Relaxed crystal structures

MgAg12Zn6 (R-3), relaxed in r2SCAN:
{"group": "R-3", "cell": {"a": 12.4, "c": 6.965}, "sites": [["Mg", "3a", 0, 0, 0], ["Ag", "18f", 0.0103, 0.1394, 0.6638], ["Ag", "18f", 0.0654, 0.5625, 0.6711], ["Zn", "18f", 0.0325, 0.2793, 0.3251]]}

Li2Mg2Ag5 (P-1), relaxed in r2SCAN:
{"group": "P-1", "cell": {"a": 4.964, "b": 5.043, "c": 6.556, "alpha": 82.51, "beta": 74.54, "gamma": 79.88}, "sites": [["Li", "2i", 0.2329, 0.4342, 0.0972], ["Mg", "2i", 0.13, 0.2125, 0.5662], ["Ag", "1a", 0, 0, 0], ["Ag", "2i", 0.3222, 0.6615, 0.6678], ["Ag", "2i", 0.4357, 0.8919, 0.2188]]}

Li2Mg2Ag5 (I4/mmm), relaxed in r2SCAN:
{"group": "I4/mmm", "cell": {"a": 3.261, "c": 28.546}, "sites": [["Ag", "2a", 0, 0, 0], ["Mg", "4e", 0, 0, 0.4408], ["Ag", "4e", 0, 0, 0.1181], ["Li", "4e", 0, 0, 0.3288], ["Ag", "4e", 0, 0, 0.221]]}

LiMg2Ag2 (I4/mmm), relaxed in r2SCAN:
{"group": "I4/mmm", "cell": {"a": 3.25, "c": 16.976}, "sites": [["Li", "2a", 0, 0, 0], ["Ag", "4e", 0, 0, 0.412], ["Mg", "4e", 0, 0, 0.1852]]}

Mg2Ag6Ga3 (P-1), relaxed in r2SCAN:
{"group": "P-1", "cell": {"a": 5.003, "b": 6.79, "c": 6.961, "alpha": 107.38, "beta": 109.07, "gamma": 106.07}, "sites": [["Mg", "2i", 0.2735, 0.7731, 0.6818], ["Ag", "2i", 0.2475, 0.0831, 0.4454], ["Ag", "2i", 0.2775, 0.4451, 0.2891], ["Ag", "2i", 0.305, 0.7566, 0.0965], ["Ga", "1a", 0, 0, 0], ["Ga", "2i", 0.2037, 0.3622, 0.7922]]}

Mg4Ag3Sn (R-3m), relaxed in r2SCAN:
{"group": "R-3m", "cell": {"a": 4.753, "c": 23.711}, "sites": [["Mg", "6c", 0, 0, 0.1188], ["Mg", "6c", 0, 0, 0.3716], ["Ag", "3a", 0, 0, 0], ["Ag", "6c", 0, 0, 0.254], ["Sn", "3b", 0, 0, 0.5]]}

Mg4Ag3Sn (Im-3m), relaxed in r2SCAN:
{"group": "Im-3m", "cell": {"a": 6.751}, "sites": [["Sn", "2a", 0, 0, 0], ["Ag", "6b", 0, 0.5, 0.5], ["Mg", "8c", 0.25, 0.25, 0.25]]}
